Relaxed point defects in Ge3Si13 (P1)

Each is one defect in a periodic cell, named by the atoms that it adds and removes. Nearby atoms may have rearranged, and its site needn't be the most stable one. Unless it was free, the lattice is the bulk crystal's, which may come from another functional.

One interstitial Ge atom (Ge13Si52, charge +2), relaxed in r2SCAN:
65
Lattice="3.3582 -1.1065 -9.6273 5.595 -10.1924 0.0001 -7.8323 -10.1931 0.0004" pbc="T T T"
Ge 1.083 -21.417 -9.603
Ge 2.231 -11.298 -9.622
Ge 4.441 -15.29 -9.181
Ge -2.164 -15.399 -9.079
Ge -1.036 -13.089 -8.989
Ge 5.488 -13.102 -9.012
Si 2.224 -6.925 -8.551
Si 1.147 -17.108 -8.53
Si 2.188 -15.01 -8.437
Si 3.297 -4.842 -8.42
Si 5.579 -8.779 -7.97
Si -1.102 -8.741 -7.953
Si 0.009 -6.681 -7.804
Si -1.034 -16.985 -7.696
Si -4.473 -10.528 -7.309
Si 2.236 -10.545 -7.343
Si -3.323 -8.481 -7.2
Si 3.364 -8.483 -7.211
Si -1.111 -12.372 -6.701
Si 5.576 -12.379 -6.733
Si 0.013 -10.307 -6.6
Si 6.71 -10.329 -6.61
Ge 2.226 -14.232 -6.179
Ge 3.373 -4.037 -6.169
Si -3.343 -12.116 -6.011
Si 3.354 -12.122 -6.012
Si -0.009 -5.935 -5.581
Si -1.103 -16.098 -5.52
Si 1.071 -3.856 -5.511
Si -0.029 -14.002 -5.399
Si -3.349 -7.74 -4.966
Si 3.352 -7.742 -4.979
Si -2.233 -5.68 -4.859
Si 4.487 -5.694 -4.849
Si -1.137 -19.734 -4.383
Si -0.004 -9.557 -4.369
Si 0.023 -17.685 -4.202
Si 1.126 -7.495 -4.23
Si -3.332 -11.386 -3.774
Si 3.332 -11.368 -3.788
Si -2.234 -9.309 -3.622
Si 4.465 -9.314 -3.632
Si 1.088 -3.081 -3.296
Si -0.008 -13.23 -3.175
Si -5.578 -11.135 -3.083
Si 1.105 -11.152 -3.036
Ge -3.336 -15.069 -2.603
Ge -2.272 -4.903 -2.605
Si 4.424 -12.976 -2.477
Si -2.225 -12.963 -2.443
Si 0.021 -16.937 -1.98
Si 1.128 -6.777 -1.99
Si 1.069 -14.842 -1.853
Si 2.225 -4.707 -1.883
Si -2.255 -8.606 -1.382
Si 4.423 -8.577 -1.404
Ge -2.226 -16.717 -1.185
Ge -1.114 -6.524 -1.206
Ge 1.149 -2.357 -0.886
Si 1.114 -10.388 -0.815
Si -5.54 -10.306 -0.794
Si 2.231 -8.329 -0.614
Si -4.428 -8.248 -0.596
Si -2.184 -12.321 -0.194
Si -1.221 -2.102 -0.151

One interstitial Ge atom (Ge13Si52, charge -2), loosely relaxed in r2SCAN:
65
Lattice="3.3582 -1.1065 -9.6273 5.595 -10.1924 0.0001 -7.8323 -10.1931 0.0004" pbc="T T T"
Ge -4.441 -11.29 -9.603
Ge 4.437 -15.382 -9.164
Ge -2.222 -15.302 -9.163
Ge -1.11 -13.119 -9.031
Si 1.108 -17.099 -8.534
Si 2.266 -6.926 -8.534
Si 2.187 -15 -8.413
Si 3.359 -4.849 -8.423
Ge 4.297 -12.951 -8.322
Si -1.099 -8.747 -8.011
Si 5.602 -8.751 -7.942
Si -1.099 -16.896 -7.773
Si 0.05 -6.705 -7.772
Si 2.261 -10.57 -7.305
Si -4.448 -10.539 -7.326
Si -3.329 -8.473 -7.231
Si 3.373 -8.502 -7.193
Si -1.096 -12.388 -6.733
Si 0.006 -10.305 -6.636
Si 6.744 -10.296 -6.571
Si 5.62 -12.328 -6.519
Ge 3.394 -4.051 -6.181
Ge 2.251 -14.217 -6.134
Si -3.323 -12.123 -6.005
Si 3.356 -12.077 -5.85
Si -1.093 -16.1 -5.561
Si 0.026 -5.896 -5.562
Si -0.038 -13.995 -5.381
Si 1.144 -3.823 -5.396
Si 3.368 -7.751 -4.959
Si -3.351 -7.744 -4.998
Si -2.212 -5.701 -4.852
Si 4.508 -5.697 -4.835
Si -0.025 -9.536 -4.429
Si -1.103 -19.747 -4.349
Si 0.014 -17.692 -4.231
Si 1.131 -7.487 -4.214
Si -3.326 -11.383 -3.765
Si 3.321 -11.359 -3.641
Si -2.243 -9.294 -3.646
Si 4.481 -9.317 -3.592
Si -0.008 -13.211 -3.171
Si 1.212 -3.073 -3.201
Si -5.562 -11.155 -3.031
Si 1.057 -11.097 -3.028
Ge -3.345 -15.083 -2.582
Ge -2.199 -4.862 -2.615
Si -0.991 -2.782 -2.478
Si -2.228 -12.964 -2.417
Si 0.02 -16.936 -2.03
Si 1.169 -6.789 -1.959
Si 1.1 -14.851 -1.886
Si 2.226 -4.69 -1.83
Si -2.309 -8.557 -1.425
Si 4.467 -8.608 -1.355
Ge -2.218 -16.722 -1.182
Ge -1.097 -6.521 -1.201
Ge 2.413 -12.427 -0.827
Si -5.557 -10.386 -0.805
Si 1.102 -10.359 -0.769
Si -4.493 -8.293 -0.664
Si 2.266 -8.341 -0.568
Si -2.213 -12.301 -0.167
Si -0.925 -2.152 -0.213
Ge -1.17 -10.133 -0.015

One interstitial Ge atom (Ge13Si52, charge -4), loosely relaxed in r2SCAN:
65
Lattice="3.3582 -1.1065 -9.6273 5.595 -10.1924 0.0001 -7.8323 -10.1931 0.0004" pbc="T T T"
Ge -4.429 -11.239 -9.626
Ge 4.455 -15.243 -9.172
Ge 5.639 -13.1 -9.116
Ge -2.131 -15.641 -9.045
Ge -1.119 -13.112 -9.039
Si 1.145 -17.113 -8.473
Si 2.224 -6.91 -8.532
Si 3.388 -4.893 -8.474
Si 2.172 -15.011 -8.445
Si 5.587 -8.818 -7.916
Si -1.106 -8.72 -7.922
Si -0.018 -6.68 -7.802
Si -1 -17.069 -7.553
Si -4.499 -10.558 -7.305
Si 2.22 -10.548 -7.334
Si -3.349 -8.503 -7.169
Si 3.348 -8.489 -7.198
Si 5.565 -12.408 -6.824
Si -1.156 -12.391 -6.727
Si 6.681 -10.386 -6.553
Si -0.022 -10.328 -6.599
Ge 2.206 -14.236 -6.178
Ge 3.355 -4.069 -6.237
Si -3.391 -12.138 -6.002
Si 3.354 -12.12 -6.023
Si -0.018 -5.948 -5.599
Si 1.033 -3.895 -5.63
Si -1.099 -16.121 -5.443
Si -0.074 -13.993 -5.391
Si 3.342 -7.746 -4.967
Si -3.392 -7.743 -4.939
Si -2.255 -5.696 -4.853
Si 4.46 -5.686 -4.839
Si -0.036 -9.552 -4.375
Si -1.134 -19.781 -4.321
Si 1.092 -7.482 -4.217
Si -0.016 -17.704 -4.112
Si -3.373 -11.392 -3.767
Si 3.333 -11.367 -3.798
Si -2.278 -9.315 -3.598
Si 4.453 -9.316 -3.608
Si 1.06 -3.083 -3.509
Si -0.024 -13.187 -3.172
Si -5.597 -11.186 -3
Si 1.09 -11.119 -3.05
Ge -3.38 -15.041 -2.6
Ge -2.279 -4.863 -2.606
Si 4.496 -12.96 -2.525
Si -2.251 -12.945 -2.428
Si 1.142 -6.708 -1.98
Si 0.009 -16.878 -1.925
Si 2.181 -4.605 -1.929
Si 1.04 -14.796 -1.838
Si -2.273 -8.561 -1.374
Si 4.419 -8.581 -1.378
Ge -2.276 -16.685 -1.155
Ge -1.123 -6.495 -1.201
Ge 1.502 -2.397 -1.055
Si 1.126 -10.377 -0.811
Si -5.45 -10.16 -0.797
Si 2.212 -8.285 -0.591
Si -4.422 -8.13 -0.547
Si -2.228 -12.313 -0.18
Si -0.96 -2.142 -0.237
Ge -1.153 -10.179 -0.003

One interstitial Ge atom (Ge13Si52, charge -1, atomic moments summing to 0.3 μB), loosely relaxed in r2SCAN:
65
Lattice="3.3582 -1.1065 -9.6273 5.595 -10.1924 0.0001 -7.8323 -10.1931 0.0004" pbc="T T T"
Ge -4.449 -11.288 -9.611
Ge 4.421 -15.426 -9.168
Ge -2.22 -15.295 -9.167
Ge -1.111 -13.117 -9.03
Si 1.116 -17.093 -8.528
Si 2.269 -6.918 -8.536
Si 2.185 -14.986 -8.407
Ge 4.274 -12.933 -8.363
Si 3.361 -4.841 -8.429
Si -1.105 -8.751 -7.995
Si 5.607 -8.746 -7.941
Si -1.094 -16.888 -7.775
Si 0.057 -6.716 -7.763
Si 2.255 -10.56 -7.304
Si -4.451 -10.542 -7.33
Si -3.331 -8.474 -7.222
Si 3.376 -8.493 -7.193
Si -1.098 -12.389 -6.735
Si 0.003 -10.309 -6.626
Si 6.746 -10.298 -6.579
Si 5.621 -12.331 -6.536
Ge 3.394 -4.049 -6.185
Ge 2.243 -14.219 -6.124
Si -3.322 -12.121 -6.008
Si 3.362 -12.079 -5.864
Si -1.097 -16.103 -5.558
Si 0.028 -5.902 -5.553
Si -0.042 -13.997 -5.38
Si 1.144 -3.826 -5.405
Si -3.349 -7.747 -4.988
Si 3.374 -7.743 -4.958
Si -3.324 -15.883 -4.835
Si -2.21 -5.701 -4.847
Si -1.104 -19.754 -4.354
Si -0.009 -9.539 -4.409
Si 0.013 -17.696 -4.232
Si 1.142 -7.488 -4.212
Si -3.326 -11.382 -3.767
Si 3.342 -11.354 -3.658
Si -2.233 -9.3 -3.642
Si 4.488 -9.307 -3.595
Si -0.01 -13.22 -3.161
Si 1.206 -3.071 -3.207
Si -5.561 -11.159 -3.032
Si 1.083 -11.118 -3.023
Ge -3.345 -15.079 -2.582
Ge -2.195 -4.861 -2.61
Si -0.988 -2.778 -2.479
Si -2.229 -12.964 -2.416
Si 0.026 -16.949 -2.02
Si 1.169 -6.778 -1.965
Si 1.107 -14.864 -1.892
Si 2.228 -4.683 -1.835
Si -2.305 -8.551 -1.419
Si 4.47 -8.596 -1.359
Ge -2.21 -16.713 -1.181
Ge -1.092 -6.517 -1.201
Ge 2.374 -12.476 -0.807
Si -5.561 -10.394 -0.8
Si 1.081 -10.332 -0.795
Si -4.488 -8.301 -0.644
Si 2.269 -8.328 -0.574
Si -2.22 -12.297 -0.166
Si -0.941 -2.151 -0.215
Ge -1.184 -10.132 -0.004

One interstitial Ge atom (Ge13Si52, charge -3, atomic moments summing to 0.3 μB), loosely relaxed in r2SCAN:
65
Lattice="3.3582 -1.1065 -9.6273 5.595 -10.1924 0.0001 -7.8323 -10.1931 0.0004" pbc="T T T"
Ge 1.13 -21.428 -9.62
Ge 2.215 -11.288 -9.626
Ge 4.451 -15.255 -9.173
Ge 5.626 -13.111 -9.104
Ge -2.094 -15.539 -9.042
Ge -1.1 -13.076 -9.035
Si 1.141 -17.116 -8.484
Si 2.225 -6.909 -8.531
Si 3.384 -4.878 -8.468
Si 2.17 -15.015 -8.444
Si 5.578 -8.825 -7.927
Si -1.097 -8.727 -7.923
Si -0.014 -6.679 -7.795
Si -1.015 -17.072 -7.58
Si 2.223 -10.556 -7.331
Si -4.493 -10.542 -7.307
Si -3.337 -8.496 -7.173
Si 3.344 -8.495 -7.199
Si 5.574 -12.408 -6.81
Si -1.149 -12.381 -6.722
Si 6.686 -10.376 -6.57
Si -0.012 -10.322 -6.595
Ge 2.206 -14.238 -6.181
Ge 3.361 -4.066 -6.221
Si -3.383 -12.128 -6.004
Si 3.358 -12.128 -6.019
Si -0.023 -5.946 -5.591
Si 1.04 -3.897 -5.609
Si -1.108 -16.122 -5.46
Si -0.072 -13.999 -5.397
Si 3.344 -7.747 -4.965
Si 3.338 -15.886 -4.852
Si -3.383 -7.745 -4.943
Si 4.461 -5.689 -4.837
Si -0.025 -9.551 -4.368
Si -1.137 -19.765 -4.345
Si 1.1 -7.482 -4.216
Si -0.007 -17.696 -4.134
Si -3.38 -11.387 -3.768
Si 3.335 -11.369 -3.8
Si -2.269 -9.316 -3.603
Si 4.457 -9.316 -3.615
Si 1.07 -3.1 -3.471
Si -0.028 -13.203 -3.169
Si -5.613 -11.172 -3.017
Si 1.094 -11.132 -3.045
Ge -3.372 -15.051 -2.599
Ge -2.274 -4.867 -2.606
Si 4.489 -12.963 -2.514
Si -2.257 -12.947 -2.429
Si 1.141 -6.718 -1.981
Si 0.021 -16.895 -1.936
Si 2.189 -4.62 -1.92
Si 1.05 -14.806 -1.84
Si -2.263 -8.573 -1.372
Si 4.416 -8.576 -1.386
Ge -2.26 -16.694 -1.162
Ge -1.118 -6.497 -1.199
Ge 1.438 -2.373 -1.046
Si 1.123 -10.387 -0.811
Si -5.499 -10.17 -0.801
Si 2.209 -8.3 -0.601
Si -4.419 -8.168 -0.547
Si -2.217 -12.311 -0.179
Si -1.001 -2.143 -0.222

One interstitial Si atom (Ge12Si53, charge -2), loosely relaxed in r2SCAN:
65
Lattice="3.3582 -1.1065 -9.6273 5.595 -10.1924 0.0001 -7.8323 -10.1931 0.0004" pbc="T T T"
Ge -4.451 -11.291 -9.601
Ge 4.447 -15.37 -9.161
Ge -2.237 -15.291 -9.161
Ge -1.106 -13.116 -9.032
Si 1.1 -17.098 -8.533
Si 2.267 -6.923 -8.533
Si 2.187 -15.012 -8.419
Si 3.336 -4.834 -8.427
Ge 4.345 -12.98 -8.342
Si -1.104 -8.742 -8.015
Si 5.6 -8.753 -7.943
Si -1.112 -16.894 -7.779
Si 0.053 -6.704 -7.775
Si 2.259 -10.569 -7.307
Si -4.448 -10.539 -7.323
Si -3.333 -8.471 -7.228
Si 3.371 -8.501 -7.193
Si -1.098 -12.39 -6.734
Si 0 -10.306 -6.645
Si 6.747 -10.29 -6.564
Si 5.627 -12.328 -6.515
Ge 3.389 -4.05 -6.176
Ge 2.251 -14.218 -6.145
Si -3.324 -12.124 -6.003
Si 3.359 -12.08 -5.86
Si -1.095 -16.101 -5.567
Si 0.025 -5.897 -5.56
Si -0.038 -13.997 -5.385
Si 1.14 -3.824 -5.384
Si -3.355 -7.741 -4.994
Si 3.37 -7.75 -4.957
Si -2.214 -5.699 -4.853
Si -3.324 -15.887 -4.831
Si -0.029 -9.54 -4.438
Si -1.105 -19.742 -4.341
Si 0.011 -17.684 -4.226
Si 1.131 -7.492 -4.215
Si -3.333 -11.384 -3.762
Si 3.32 -11.361 -3.646
Si -2.245 -9.296 -3.646
Si 4.478 -9.317 -3.589
Si -0.008 -13.206 -3.176
Si 1.19 -3.075 -3.187
Si -5.572 -11.16 -3.027
Si 1.06 -11.102 -3.05
Ge -3.349 -15.082 -2.576
Ge -2.189 -4.867 -2.614
Si -1.021 -2.777 -2.461
Si -2.228 -12.966 -2.419
Si 0.041 -16.915 -2.024
Si 1.165 -6.796 -1.958
Si 1.128 -14.814 -1.878
Si 2.218 -4.694 -1.826
Si -2.296 -8.577 -1.413
Si 4.473 -8.601 -1.355
Ge -2.206 -16.718 -1.183
Ge -1.1 -6.532 -1.197
Si 2.403 -12.394 -0.822
Si -5.562 -10.387 -0.801
Si 1.151 -10.388 -0.802
Si -4.488 -8.294 -0.665
Si 2.273 -8.345 -0.57
Si -2.208 -12.309 -0.166
Si -0.994 -2.136 -0.205
Ge -1.127 -10.158 -0.011

One interstitial Si atom (Ge12Si53, charge -4), loosely relaxed in r2SCAN:
65
Lattice="3.3582 -1.1065 -9.6273 5.595 -10.1924 0.0001 -7.8323 -10.1931 0.0004" pbc="T T T"
Ge -4.412 -11.453 -9.456
Ge -2.297 -15.3 -9.157
Ge 4.432 -15.285 -9.177
Ge -1.127 -13.139 -8.993
Ge 5.573 -13.126 -9.025
Si 2.207 -6.945 -8.627
Si 1.074 -17.109 -8.539
Si 2.165 -15.027 -8.427
Si 3.26 -4.892 -8.388
Si -1.145 -8.755 -7.983
Si 5.6 -8.776 -8.008
Si -1.152 -16.899 -7.794
Si -0.006 -6.695 -7.815
Si 2.213 -10.569 -7.364
Si 3.329 -8.565 -7.403
Si 2.209 -18.685 -7.22
Si -4.477 -10.583 -7.235
Si -1.158 -12.382 -6.705
Si 5.572 -12.399 -6.729
Si -0.03 -10.319 -6.612
Si 6.68 -10.323 -6.587
Ge 2.178 -14.211 -6.172
Ge 3.325 -4.096 -6.111
Si 3.329 -12.106 -6.004
Si -3.378 -12.159 -5.916
Si -1.127 -16.115 -5.57
Si -0.032 -5.893 -5.599
Si -0.094 -13.99 -5.376
Si 1.046 -3.807 -5.385
Si 3.264 -7.84 -5.253
Si -3.369 -7.712 -4.99
Si 3.327 -15.843 -4.867
Si 4.482 -5.775 -4.819
Si -1.137 -19.74 -4.358
Si -0.051 -9.567 -4.373
Si 1.108 -7.512 -4.33
Si -0.007 -17.681 -4.229
Si 3.359 -11.347 -3.767
Si -3.387 -11.34 -3.73
Si -2.289 -9.276 -3.613
Si 4.467 -9.254 -3.636
Si 0.015 -13.187 -3.163
Si 1.071 -3.029 -3.16
Si -5.638 -11.149 -2.997
Si 1.115 -11.13 -3.044
Si 3.885 -6.999 -2.949
Ge -3.275 -14.717 -2.598
Ge -2.246 -4.892 -2.589
Si 4.445 -12.932 -2.408
Si -2.122 -12.697 -2.351
Si 1.448 -6.79 -2.105
Si 0.023 -16.955 -1.998
Si 1.049 -14.848 -1.856
Si 2.249 -4.587 -1.859
Si -2.266 -8.569 -1.383
Si 4.529 -8.849 -1.257
Ge -0.987 -6.551 -1.291
Ge -2.25 -16.751 -1.218
Si -5.559 -10.421 -0.75
Si 1.111 -10.42 -0.803
Si 2.299 -8.411 -0.61
Si -4.493 -8.329 -0.622
Si -2.216 -12.299 -0.109
Si -1.118 -2.203 -0.121
Ge -1.157 -10.194 0

One interstitial Si atom (Ge12Si53, charge +1, atomic moments summing to 0.3 μB), loosely relaxed in r2SCAN:
65
Lattice="3.3582 -1.1065 -9.6273 5.595 -10.1924 0.0001 -7.8323 -10.1931 0.0004" pbc="T T T"
Ge 2.3 -11.281 -9.578
Ge 8.871 -11.291 -9.598
Ge -2.28 -15.302 -9.182
Ge 4.462 -15.273 -9.152
Ge -1.138 -13.144 -8.989
Ge 5.588 -13.111 -9.015
Si 1.106 -17.1 -8.517
Si 2.232 -6.885 -8.493
Si 2.221 -15.046 -8.367
Si 3.301 -4.814 -8.435
Si 5.583 -8.734 -7.961
Si -1.122 -8.722 -7.944
Si -1.115 -16.869 -7.786
Si 0.005 -6.668 -7.771
Si -4.5 -10.521 -7.322
Si 2.239 -10.529 -7.295
Si -3.354 -8.48 -7.2
Si 3.364 -8.466 -7.19
Si -1.105 -12.373 -6.707
Si 5.584 -12.38 -6.731
Si -0.006 -10.3 -6.596
Si 6.69 -10.306 -6.59
Ge 3.327 -4.06 -6.178
Ge 2.224 -14.228 -6.126
Si -3.365 -12.16 -6.104
Si 3.365 -12.122 -5.994
Si -1.125 -16.09 -5.56
Si -0.011 -5.899 -5.549
Si -0.048 -13.997 -5.384
Si 1.063 -3.804 -5.404
Si -3.372 -7.724 -4.967
Si 3.349 -7.728 -4.959
Si -2.232 -5.671 -4.811
Si 4.48 -5.675 -4.841
Si -1.147 -19.731 -4.371
Si 0.007 -9.557 -4.358
Si -0.003 -17.672 -4.214
Si 1.117 -7.476 -4.208
Si -3.377 -11.423 -3.888
Si 3.357 -11.378 -3.761
Si -2.242 -9.302 -3.633
Si 4.455 -9.306 -3.61
Si -0.003 -13.227 -3.157
Si 1.088 -3.058 -3.176
Si -5.64 -11.161 -3.055
Si 1.122 -11.149 -3.024
Ge -3.37 -15.078 -2.589
Ge -2.261 -4.85 -2.575
Si -2.232 -12.978 -2.439
Si 4.473 -12.945 -2.419
Si 0.015 -16.925 -1.983
Si 1.15 -6.737 -1.974
Si 2.202 -4.649 -1.854
Si 1.072 -14.841 -1.819
Si -3.379 -10.675 -1.573
Si 4.426 -8.593 -1.376
Si -2.223 -8.527 -1.347
Ge -2.231 -16.711 -1.172
Ge -1.075 -6.427 -1.151
Si -5.655 -10.388 -0.779
Si 1.173 -10.395 -0.798
Si -4.491 -8.295 -0.592
Si 2.228 -8.311 -0.602
Si -1.125 -2.13 -0.164
Si -2.184 -12.343 -0.13

One interstitial Si atom (Ge12Si53, charge -1, atomic moments summing to 0.3 μB), loosely relaxed in r2SCAN:
65
Lattice="3.3582 -1.1065 -9.6273 5.595 -10.1924 0.0001 -7.8323 -10.1931 0.0004" pbc="T T T"
Ge -4.462 -11.295 -9.607
Ge 4.444 -15.404 -9.181
Ge -2.234 -15.286 -9.167
Ge -1.107 -13.117 -9.031
Si 1.116 -17.086 -8.532
Si 2.272 -6.92 -8.534
Si 2.197 -14.985 -8.415
Ge 4.303 -12.948 -8.367
Si 3.34 -4.831 -8.43
Si -1.108 -8.744 -8.001
Si 5.61 -8.746 -7.943
Si -1.099 -16.883 -7.779
Si 0.061 -6.71 -7.768
Si 2.256 -10.559 -7.308
Si -4.451 -10.539 -7.329
Si -3.333 -8.47 -7.223
Si 3.38 -8.493 -7.192
Si -1.099 -12.387 -6.737
Si 0.001 -10.306 -6.634
Si 6.75 -10.293 -6.573
Si 5.626 -12.327 -6.527
Ge 3.387 -4.046 -6.18
Ge 2.247 -14.219 -6.132
Si -3.324 -12.12 -6.008
Si 3.363 -12.078 -5.867
Si -1.1 -16.103 -5.561
Si 0.029 -5.903 -5.553
Si -0.04 -13.997 -5.387
Si 1.139 -3.825 -5.39
Si -3.349 -7.746 -4.987
Si 3.374 -7.743 -4.957
Si -3.326 -15.881 -4.835
Si -2.21 -5.7 -4.849
Si -0.009 -9.546 -4.412
Si -1.104 -19.752 -4.348
Si 0.013 -17.692 -4.23
Si 1.141 -7.492 -4.213
Si -3.331 -11.384 -3.766
Si 3.342 -11.357 -3.659
Si -2.232 -9.302 -3.642
Si 4.488 -9.308 -3.593
Si -0.008 -13.221 -3.167
Si 1.187 -3.072 -3.191
Si -5.567 -11.163 -3.028
Si 1.089 -11.128 -3.029
Ge -3.349 -15.079 -2.581
Ge -2.19 -4.865 -2.611
Si -1.017 -2.775 -2.461
Si -2.229 -12.966 -2.42
Si 0.038 -16.935 -2.019
Si 1.166 -6.788 -1.962
Si 1.125 -14.843 -1.893
Si 2.222 -4.688 -1.831
Si -2.298 -8.564 -1.413
Si 4.475 -8.592 -1.358
Ge -2.204 -16.711 -1.184
Ge -1.095 -6.523 -1.198
Si 2.355 -12.453 -0.795
Si -5.568 -10.398 -0.796
Si 1.116 -10.364 -0.806
Si -4.488 -8.304 -0.647
Si 2.276 -8.338 -0.574
Si -2.215 -12.301 -0.169
Si -1.012 -2.143 -0.203
Ge -1.155 -10.147 -0.005

One interstitial Si atom (Ge12Si53, charge -3, atomic moments summing to 0.2 μB), loosely relaxed in r2SCAN:
65
Lattice="3.3582 -1.1065 -9.6273 5.595 -10.1924 0.0001 -7.8323 -10.1931 0.0004" pbc="T T T"
Ge 2.202 -11.307 -9.618
Ge -4.421 -11.437 -9.468
Ge -2.297 -15.289 -9.158
Ge 4.435 -15.285 -9.176
Ge -1.128 -13.134 -8.996
Ge 5.575 -13.127 -9.021
Si 2.213 -6.94 -8.622
Si 1.079 -17.103 -8.537
Si 2.172 -15.023 -8.422
Si 3.267 -4.883 -8.395
Si -1.146 -8.754 -7.982
Si 5.599 -8.774 -8.005
Si -1.151 -16.892 -7.8
Si -0.003 -6.696 -7.816
Si 2.213 -10.572 -7.357
Si 3.332 -8.566 -7.394
Si 2.212 -18.687 -7.215
Si -4.483 -10.581 -7.24
Si -1.156 -12.383 -6.709
Si 5.572 -12.397 -6.729
Si -0.027 -10.321 -6.608
Si 6.68 -10.324 -6.589
Ge 2.183 -14.209 -6.169
Ge 3.322 -4.088 -6.122
Si 3.336 -12.109 -6.002
Si -3.375 -12.152 -5.925
Si -1.13 -16.112 -5.571
Si -0.037 -5.892 -5.601
Si -0.087 -13.99 -5.379
Si 1.047 -3.806 -5.385
Si 3.246 -7.85 -5.245
Si -3.37 -7.72 -4.983
Si 3.328 -15.847 -4.86
Si 4.475 -5.776 -4.832
Si -1.133 -19.743 -4.36
Si -0.05 -9.569 -4.373
Si 1.094 -7.515 -4.33
Si -0.007 -17.681 -4.231
Si 3.356 -11.355 -3.766
Si -3.381 -11.348 -3.731
Si -2.281 -9.282 -3.611
Si 4.473 -9.261 -3.642
Si 0.012 -13.196 -3.163
Si 1.066 -3.025 -3.16
Si -5.632 -11.152 -3.002
Si 1.115 -11.133 -3.041
Si 3.878 -7.002 -2.97
Ge -3.297 -14.741 -2.588
Ge -2.244 -4.901 -2.585
Si 4.443 -12.944 -2.406
Si -2.128 -12.731 -2.343
Si 1.437 -6.79 -2.106
Si 0.031 -16.952 -2.001
Si 1.059 -14.849 -1.852
Si 2.236 -4.587 -1.849
Si -2.262 -8.575 -1.381
Si 4.535 -8.798 -1.27
Ge -0.984 -6.553 -1.287
Ge -2.232 -16.725 -1.222
Si -5.566 -10.418 -0.757
Si 1.11 -10.421 -0.797
Si 2.299 -8.404 -0.61
Si -4.487 -8.329 -0.619
Si -2.221 -12.302 -0.106
Si -1.121 -2.196 -0.123

One interstitial Si atom (Ge24Si105, charge +2), relaxed in r2SCAN:
129
Lattice="-4.4768 -9.0862 9.6276 10.0691 1.1072 9.627 -2.2396 11.2992 9.6271" pbc="T T T"
Si 0.003 0.744 2.283
Si 1.131 -0.827 3.619
Si 1.123 3.552 4.651
Si -1.108 3.804 5.399
Si 1.125 -0.097 5.853
Si 2.232 1.973 6.006
Si -2.228 -1.948 6.445
Si -1.109 0.13 6.587
Si 5.589 0.136 6.601
Si 2.241 -1.673 7.197
Si -2.209 -5.656 7.639
Si -1.064 4.545 7.633
Si -1.154 -3.568 7.782
Si -0.027 6.642 7.784
Si 2.208 2.69 8.243
Ge 3.366 4.769 8.439
Si -1.065 0.887 8.813
Si 5.609 0.895 8.831
Si 0.008 2.969 9.015
Si 6.716 2.962 9.012
Si 2.253 -1.015 9.447
Ge 3.355 1.101 9.613
Ge -2.237 11.293 9.627
Ge -3.293 1.11 9.671
Ge -1.118 -2.873 10.067
Ge -0.022 7.325 10.077
Ge 0.012 -0.716 10.231
Ge 6.724 -0.716 10.206
Si 2.229 -4.69 10.713
Si 3.342 5.505 10.716
Si 3.31 -2.614 10.794
Si -2.277 7.603 10.814
Si -3.361 -2.669 10.867
Si -1.119 -6.532 11.282
Si -0.003 3.664 11.281
Si 6.709 3.655 11.276
Si 0.011 -4.472 11.458
Si 1.121 5.727 11.457
Si 3.341 1.875 11.884
Si -3.344 -6.284 12.046
Si -3.362 1.874 11.953
Si -2.223 3.933 12.046
Si 4.485 3.923 12.032
Si -0.007 0.023 12.513
Si 6.731 0.012 12.49
Si 1.116 10.212 12.516
Si 1.115 2.086 12.638
Si 7.835 2.085 12.634
Ge 3.331 -1.853 13.059
Ge -3.371 -1.829 13.103
Si 4.484 0.25 13.132
Ge -2.247 8.366 13.082
Ge 4.455 8.364 13.075
Si -2.227 0.276 13.256
Si -0.002 -3.698 13.686
Si 6.716 -3.697 13.689
Si 1.114 6.504 13.682
Si 7.831 6.495 13.683
Si 1.072 -1.596 13.839
Si 7.79 -1.598 13.84
Si 2.192 8.6 13.852
Si 3.352 -5.534 14.288
Si -2.239 4.665 14.285
Si 4.459 4.679 14.264
Si -2.226 -3.477 14.419
Si 4.483 -3.477 14.394
Si -1.112 6.722 14.408
Si 5.605 6.728 14.401
Si -0.012 -7.355 14.894
Si 7.851 2.832 14.872
Si 1.099 2.852 14.87
Si 1.118 -5.288 15.03
Si -4.471 4.903 15.03
Si 2.235 4.913 15.025
Si 4.471 0.975 15.383
Si -2.246 1.01 15.491
Si -1.131 3.077 15.634
Si 5.609 3.101 15.592
Si 1.093 -0.861 16.079
Si -5.606 -0.839 16.09
Si 2.22 9.36 16.082
Si -4.479 1.237 16.229
Si 2.2 1.23 16.195
Ge 5.571 7.549 16.64
Ge -2.244 -2.673 16.667
Ge 4.45 -2.707 16.653
Ge -1.131 7.526 16.655
Si -1.12 -0.566 16.829
Si 5.61 -0.616 16.8
Si 6.722 9.64 16.821
Si 1.136 -4.559 17.269
Si 2.25 5.665 17.254
Si 2.192 -2.469 17.399
Si 3.316 7.749 17.406
Si 4.489 1.729 17.743
Si 4.441 -6.403 17.876
Si -1.167 3.808 17.867
Si 5.611 3.889 17.882
Ge 5.613 -4.329 18.061
Ge -0.002 5.878 18.062
Ge 6.774 5.984 18.067
Si -4.465 1.998 18.459
Si 2.169 2.009 18.488
Si -3.367 4.068 18.644
Si 3.341 4.115 18.659
Si 5.634 0.031 19.123
Si -1.128 0.075 19.083
Si 6.728 10.285 19.074
Ge -0.098 2.218 19.298
Ge 2.19 -1.812 19.694
Ge 3.335 8.432 19.697
Ge 3.317 0.349 19.918
Ge -3.367 0.396 19.86
Si 5.583 -3.609 20.343
Si -0.059 -1.501 20.443
Si 6.708 6.632 20.364
Si 3.352 4.78 20.935
Si 3.367 -3.374 21.087
Si 4.481 6.844 21.083
Si -0.017 2.976 21.57
Si 1.117 5.034 21.673
Si 3.349 1.139 22.189
Si -2.254 3.198 22.286
Si 4.47 3.202 22.29
Si 1.112 1.389 22.884
Si 4.433 -0.497 23.49
Si 4.466 3.943 24.528
Si 1.108 2.126 25.119
Si 2.231 4.189 25.261
